Relaxed structures from a DFT study of these cases:
- solid Ti(C11H19O4)2(NMe2)2 (C11H19O4 has SMILES CC(C)(C)OC(=O)C=C([O-])OC(C)(C)C); molecular crystal, 4 formula units per primitive cell
- gaseous Ti(C11H19O4)2(NMe2)2 (C11H19O4 has SMILES CC(C)(C)OC(=O)C=C([O-])OC(C)(C)C); 4 formula units per primitive cell

They can include metastable forms, forms that only their symmetry keeps from distorting, and reference structures, such as a clean host or a free molecule. Many lattices were held, and may come from another functional.

The crystal (TiC26H50N2O8), relaxed in rev-vdW-DF2 with the lattice free:
{"group": "P-1", "cell": {"a": 11.692, "b": 11.915, "c": 23.917, "alpha": 99.98, "beta": 98.95, "gamma": 92.95}, "sites": [["C", "2i", 0.0044, 0.211, 0.8867], ["C", "2i", 0.0191, 0.6513, 0.6279], ["C", "2i", 0.037, 0.2317, 0.2594], ["C", "2i", 0.0433, 0.4563, 0.136], ["C", "2i", 0.0544, 0.7657, 0.5002], ["C", "2i", 0.0563, 0.5457, 0.604], ["C", "2i", 0.0656, 0.1371, 0.6484], ["C", "2i", 0.066, 0.9259, 0.1995], ["C", "2i", 0.106, 0.2858, 0.0737], ["C", "2i", 0.1247, 0.2614, 0.3153], ["C", "2i", 0.1358, 0.9652, 0.9826], ["C", "2i", 0.1405, 0.4085, 0.1053], ["C", "2i", 0.1463, 0.1587, 0.3449], ["C", "2i", 0.156, 0.6577, 0.2895], ["C", "2i", 0.157, 0.2812, 0.7356], ["C", "2i", 0.1589, 0.5406, 0.5806], ["C", "2i", 0.1757, 0.176, 0.6926], ["C", "2i", 0.183, 0.5827, 0.0656], ["C", "2i", 0.1832, 0.6246, 0.0141], ["C", "2i", 0.186, 0.9336, 0.5146], ["C", "2i", 0.1977, 0.8818, 0.8902], ["C", "2i", 0.2082, 0.7406, 0.0145], ["C", "2i", 0.2224, 0.8908, 0.9554], ["C", "2i", 0.2295, 0.9848, 0.7101], ["C", "2i", 0.2395, 0.3134, 0.3045], ["C", "2i", 0.2558, 0.4148, 0.146], ["C", "2i", 0.2644, 0.0705, 0.1455], ["C", "2i", 0.2689, 0.923, 0.7528], ["C", "2i", 0.2709, 0.7118, 0.3259], ["C", "2i", 0.2723, 0.8411, 0.3448], ["C", "2i", 0.2785, 0.283, 0.5143], ["C", "2i", 0.2816, 0.1995, 0.6649], ["C", "2i", 0.2858, 0.4695, 0.48], ["C", "2i", 0.2877, 0.5631, 0.7536], ["C", "2i", 0.29, 0.3989, 0.9176], ["C", "2i", 0.2905, 0.4129, 0.5328], ["C", "2i", 0.3003, 0.6551, 0.3783], ["C", "2i", 0.3046, 0.812, 0.739], ["C", "2i", 0.3341, 0.1928, 0.8941], ["C", "2i", 0.349, 0.9331, 0.9796], ["C", "2i", 0.3731, 0.7143, 0.2427], ["C", "2i", 0.3847, 0.3171, 0.909], ["C", "2i", 0.3879, 0.6519, 0.7818], ["C", "2i", 0.4004, 0.4523, 0.5771], ["C", "2i", 0.4241, 0.6439, 0.8451], ["C", "2i", 0.426, 0.7912, 0.5405], ["C", "2i", 0.435, 0.0113, 0.1981], ["C", "2i", 0.4645, 0.6729, 0.2159], ["C", "2i", 0.4805, 0.3393, 0.962], ["C", "2i", 0.4825, 0.7009, 0.163], ["C", "2i", 0.4825, 0.8859, 0.6388], ["C", "2i", 0.4918, 0.6426, 0.7501], ["H", "2i", 0.0021, 0.9849, 0.1848], ["H", "2i", 0.0043, 0.4669, 0.6034], ["H", "2i", 0.0069, 0.884, 0.3299], ["H", "2i", 0.0154, 0.3106, 0.2432], ["H", "2i", 0.0188, 0.7357, 0.075], ["H", "2i", 0.022, 0.1827, 0.5034], ["H", "2i", 0.0247, 0.8787, 0.2282], ["H", "2i", 0.0254, 0.402, 0.1671], ["H", "2i", 0.0263, 0.2822, 0.042], ["H", "2i", 0.0302, 0.689, 0.5168], ["H", "2i", 0.037, 0.5457, 0.8951], ["H", "2i", 0.0424, 0.2075, 0.6254], ["H", "2i", 0.0435, 0.8132, 0.7347], ["H", "2i", 0.0464, 0.9298, 0.9643], ["H", "2i", 0.0527, 0.2673, 0.8644], ["H", "2i", 0.0652, 0.1169, 0.3518], ["H", "2i", 0.0657, 0.1498, 0.9014], ["H", "2i", 0.0675, 0.5442, 0.1592], ["H", "2i", 0.071, 0.737, 0.4555], ["H", "2i", 0.0754, 0.1764, 0.2266], ["H", "2i", 0.0778, 0.0621, 0.6167], ["H", "2i", 0.0838, 0.2635, 0.7575], ["H", "2i", 0.0876, 0.6643, 0.3165], ["H", "2i", 0.0901, 0.2311, 0.1048], ["H", "2i", 0.1088, 0.8431, 0.8728], ["H", "2i", 0.1153, 0.9926, 0.5151], ["H", "2i", 0.1303, 0.6999, 0.2526], ["H", "2i", 0.1377, 0.3529, 0.7131], ["H", "2i", 0.1437, 0.9767, 0.2252], ["H", "2i", 0.1463, 0.0515, 0.9724], ["H", "2i", 0.1484, 0.9725, 0.0295], ["H", "2i", 0.1607, 0.5658, 0.9733], ["H", "2i", 0.1627, 0.5663, 0.2735], ["H", "2i", 0.1738, 0.0444, 0.1249], ["H", "2i", 0.176, 0.2521, 0.0513], ["H", "2i", 0.1905, 0.0964, 0.3177], ["H", "2i", 0.1981, 0.2558, 0.4831], ["H", "2i", 0.2009, 0.9126, 0.4694], ["H", "2i", 0.2017, 0.4466, 0.4512], ["H", "2i", 0.2041, 0.1856, 0.3867], ["H", "2i", 0.2047, 0.9679, 0.8797], ["H", "2i", 0.2081, 0.86, 0.3736], ["H", "2i", 0.2122, 0.5769, 0.7758], ["H", "2i", 0.2251, 0.3896, 0.878], ["H", "2i", 0.226, 0.3874, 0.283], ["H", "2i", 0.233, 0.669, 0.4057], ["H", "2i", 0.2355, 0.3063, 0.7684], ["H", "2i", 0.246, 0.3809, 0.953], ["H", "2i", 0.2477, 0.3566, 0.1766], ["H", "2i", 0.2513, 0.8842, 0.3079], ["H", "2i", 0.2592, 0.83, 0.869], ["H", "2i", 0.2609, 0.5656, 0.7077], ["H", "2i", 0.2649, 0.1449, 0.1808], ["H", "2i", 0.2654, 0.9797, 0.5412], ["H", "2i", 0.2686, 0.1787, 0.8546], ["H", "2i", 0.2696, 0.2763, 0.6454], ["H", "2i", 0.2761, 0.2405, 0.5514], ["H", "2i", 0.2777, 0.964, 0.7977], ["H", "2i", 0.28, 0.2489, 0.2768], ["H", "2i", 0.2819, 0.5016, 0.1703], ["H", "2i", 0.2916, 0.1732, 0.9297], ["H", "2i", 0.2934, 0.1275, 0.6314], ["H", "2i", 0.3, 0.5628, 0.4919], ["H", "2i", 0.3001, 0.3414, 0.3453], ["H", "2i", 0.3044, 0.5625, 0.3651], ["H", "2i", 0.3111, 0.1016, 0.1132], ["H", "2i", 0.3152, 0.4778, 0.7578], ["H", "2i", 0.3247, 0.3864, 0.1215], ["H", "2i", 0.3278, 0.4881, 0.9287], ["H", "2i", 0.3493, 0.6532, 0.868], ["H", "2i", 0.3513, 0.7594, 0.5065], ["H", "2i", 0.3528, 0.2551, 0.4937], ["H", "2i", 0.3543, 0.4378, 0.4558], ["H", "2i", 0.3586, 0.8757, 0.369], ["H", "2i", 0.3607, 0.2165, 0.6979], ["H", "2i", 0.3677, 0.9409, 0.0266], ["H", "2i", 0.368, 0.0173, 0.9685], ["H", "2i", 0.3846, 0.6919, 0.4038], ["H", "2i", 0.4014, 0.4104, 0.6148], ["H", "2i", 0.4027, 0.1342, 0.888], ["H", "2i", 0.4073, 0.8736, 0.9601], ["H", "2i", 0.4082, 0.5455, 0.5917], ["H", "2i", 0.434, 0.0841, 0.2338], ["H", "2i", 0.4398, 0.3431, 0.0009], ["H", "2i", 0.4411, 0.2879, 0.2297], ["H", "2i", 0.4507, 0.9245, 0.678], ["H", "2i", 0.4535, 0.1756, 0.3494], ["H", "2i", 0.4574, 0.5603, 0.8486], ["H", "2i", 0.4585, 0.7275, 0.039], ["H", "2i", 0.4664, 0.6475, 0.7044], ["H", "2i", 0.4692, 0.0454, 0.3762], ["H", "2i", 0.4701, 0.4392, 0.2468], ["H", "2i", 0.4704, 0.5778, 0.0349], ["H", "2i", 0.4742, 0.941, 0.2164], ["H", "2i", 0.4764, 0.3804, 0.763], ["H", "2i", 0.4766, 0.4282, 0.5572], ["H", "2i", 0.4768, 0.8602, 0.5268], ["H", "2i", 0.4834, 0.7201, 0.544], ["H", "2i", 0.4922, 0.7121, 0.8661], ["H", "2i", 0.4931, 0.0407, 0.17], ["N", "2i", 0.0973, 0.8496, 0.1511], ["N", "2i", 0.1553, 0.8313, 0.536], ["N", "2i", 0.3185, 0.9763, 0.1669], ["N", "2i", 0.3875, 0.8318, 0.5945], ["O", "2i", 0.0725, 0.7488, 0.6319], ["O", "2i", 0.0845, 0.3575, 0.3536], ["O", "2i", 0.1546, 0.4686, 0.0572], ["O", "2i", 0.1858, 0.434, 0.5601], ["O", "2i", 0.2003, 0.0907, 0.7303], ["O", "2i", 0.2019, 0.7699, 0.962], ["O", "2i", 0.2052, 0.6423, 0.1162], ["O", "2i", 0.2207, 0.9497, 0.6556], ["O", "2i", 0.2259, 0.6272, 0.5774], ["O", "2i", 0.2337, 0.8187, 0.0598], ["O", "2i", 0.2973, 0.7776, 0.2227], ["O", "2i", 0.3006, 0.7552, 0.6884], ["O", "2i", 0.3479, 0.7685, 0.7859], ["O", "2i", 0.3685, 0.6837, 0.2943], ["O", "2i", 0.4219, 0.7652, 0.1352], ["O", "2i", 0.4266, 0.3477, 0.8577], ["Ti", "2i", 0.2316, 0.7959, 0.608], ["Ti", "2i", 0.2559, 0.8186, 0.1443]]}

A free molecule (26 C, 50 H, 2 N, 8 O and 1 Ti atoms), relaxed in rev-vdW-DF2:
87
pbc="F F F"
H -0.638 -1.804 -3.455
H 0.118 3.935 0.319
H -1.723 -3.85 1.494
H -1.683 -2.823 0.032
H -2.941 -2.563 1.275
H -2.211 -1.594 3.509
H -0.47 -1.242 3.727
H -1.045 -2.938 3.637
H 3.152 -2.262 2.166
H 1.47 -2.858 2.307
H 2.261 -2.044 3.696
H 2.574 0.36 3.642
H 2.055 1.298 2.212
H 3.504 0.255 2.121
H -3.792 1.212 -4.172
H -5.208 1.461 -3.111
H -4.76 -0.188 -3.634
H -4.595 -0.998 -1.245
H -5.139 0.618 -0.724
H -3.638 -0.077 -0.046
H -2.241 1.933 -0.823
H -3.687 2.721 -1.515
H -2.268 2.4 -2.545
H 1.74 -4.043 0.123
H 3.024 -5.15 -0.44
H 1.389 -5.258 -1.142
H 2.404 -5.043 -3.439
H 4.044 -4.871 -2.751
H 3.398 -3.618 -3.85
H 3.767 -1.796 -2.146
H 4.505 -3.023 -1.083
H 3.181 -1.992 -0.468
H 2.802 0.907 -3.823
H 1.255 1.754 -3.568
H 1.683 0.356 -2.545
H 2.54 3.921 -3.382
H 4.102 3.072 -3.561
H 3.804 4.108 -2.135
H 4.3 2.21 -0.54
H 4.694 1.203 -1.957
H 3.505 0.622 -0.756
H -2.318 4.691 3.958
H -3.771 3.749 4.402
H -3.583 4.374 2.738
H -1.037 1.161 4.119
H -2.231 1.901 5.222
H -0.796 2.83 4.716
H -3.834 2.071 1.742
H -4.122 1.455 3.39
H -2.866 0.703 2.366
O -2.415 -0.261 -2.581
O 1.369 -2.925 -2.428
O 1.791 2.819 -1.185
O -1.417 3.12 2.141
O -1.335 -0.281 -0.571
O 0.827 -1.919 -0.459
O 1.201 0.829 -0.237
O -0.608 1.022 1.778
C -1.403 -0.672 -1.778
C 0.571 -2.107 -1.704
C 1.057 2.09 -0.309
C -0.61 2.269 1.465
C -0.496 -1.547 -2.409
C 0.176 2.861 0.475
N -0.991 -1.888 1.795
N 1.639 -0.771 2.118
C -1.871 -2.817 1.114
C -1.184 -1.914 3.231
C 2.149 -2.042 2.591
C 2.476 0.336 2.537
C -4.364 0.792 -3.332
C -4.252 0.006 -0.951
C -2.874 2.004 -1.715
C 2.147 -4.562 -0.753
C 3.138 -4.324 -3.047
C 3.558 -2.526 -1.348
C 2.083 1.238 -3.058
C 3.341 3.4 -2.837
C 3.882 1.509 -1.278
C -3.046 3.949 3.599
C -1.545 2.096 4.382
C -3.345 1.652 2.635
C -3.475 0.653 -2.098
C 2.565 -3.577 -1.845
C 2.781 2.192 -2.09
C -2.34 2.655 3.202
Ti 0.148 -0.607 0.893

A free molecule (26 C, 50 H, 2 N, 8 O and 1 Ti atoms), relaxed in rev-vdW-DF2:
87
pbc="F F F"
H -0.205 -1.416 -3.688
H -0.259 3.864 0.805
H -2.322 -2.197 3.083
H -0.642 -1.736 3.495
H -1.052 -3.448 3.152
H -2.786 -2.93 0.696
H -1.476 -4.132 0.864
H -1.419 -2.927 -0.455
H 3.166 -2.251 2.153
H 1.54 -2.994 2.075
H 2.142 -2.298 3.613
H 1.751 1.175 2.518
H 3.29 0.27 2.436
H 2.238 0.112 3.869
H -2.313 1.843 -0.795
H -3.755 2.607 -1.522
H -2.235 2.509 -2.449
H -3.529 1.426 -4.329
H -5.041 1.446 -3.376
H -4.423 -0.093 -4.043
H -4.388 -1.17 -1.755
H -5.094 0.332 -1.101
H -3.601 -0.338 -0.38
H 4.077 -1.234 -2.01
H 4.827 -2.52 -1.029
H 3.378 -1.667 -0.422
H 2.072 -3.873 -0.19
H 3.479 -4.812 -0.764
H 1.916 -4.95 -1.61
H 3.091 -4.396 -3.77
H 4.653 -4.184 -2.928
H 3.991 -2.863 -3.933
H 2.954 1.613 -3.448
H 1.324 2.294 -3.206
H 1.809 0.814 -2.334
H 2.403 4.513 -2.664
H 4.042 3.819 -2.824
H 3.56 4.64 -1.31
H 4.117 2.597 0.074
H 4.687 1.811 -1.421
H 3.477 0.992 -0.391
H -3.006 3.948 4.298
H -4.399 2.847 4.503
H -4.149 3.698 2.951
H -1.439 0.536 4.12
H -2.763 1.036 5.209
H -1.381 2.128 4.933
H -4.133 1.531 1.66
H -4.479 0.684 3.191
H -3.095 0.172 2.182
O -2.172 -0.132 -2.801
O 1.809 -2.49 -2.624
O 1.611 3.086 -0.678
O -1.849 2.702 2.375
O -1.254 -0.312 -0.72
O 1.032 -1.771 -0.608
O 1.133 0.95 -0.032
O -0.836 0.739 1.824
C -1.193 -0.558 -1.965
C 0.888 -1.83 -1.884
C 0.882 2.195 0.038
C -0.923 2.011 1.67
C -0.167 -1.276 -2.61
C -0.119 2.787 0.832
N -0.951 -2.171 1.461
N 1.532 -0.893 2.146
C -1.252 -2.395 2.861
C -1.688 -3.075 0.6
C 2.117 -2.167 2.511
C 2.23 0.218 2.764
C -2.875 1.977 -1.727
C -4.131 0.869 -3.596
C -4.147 -0.188 -1.319
C 3.867 -2.065 -1.32
C 2.585 -4.254 -1.082
C 3.729 -3.675 -3.239
C 2.161 1.784 -2.702
C 3.209 3.992 -2.127
C 3.81 1.965 -0.773
C -3.64 3.206 3.792
C -2.041 1.388 4.455
C -3.671 1.037 2.53
C -3.335 0.644 -2.313
C 3.004 -3.119 -2.016
C 2.709 2.659 -1.576
C -2.798 2.033 3.295
Ti 0.133 -0.698 0.822
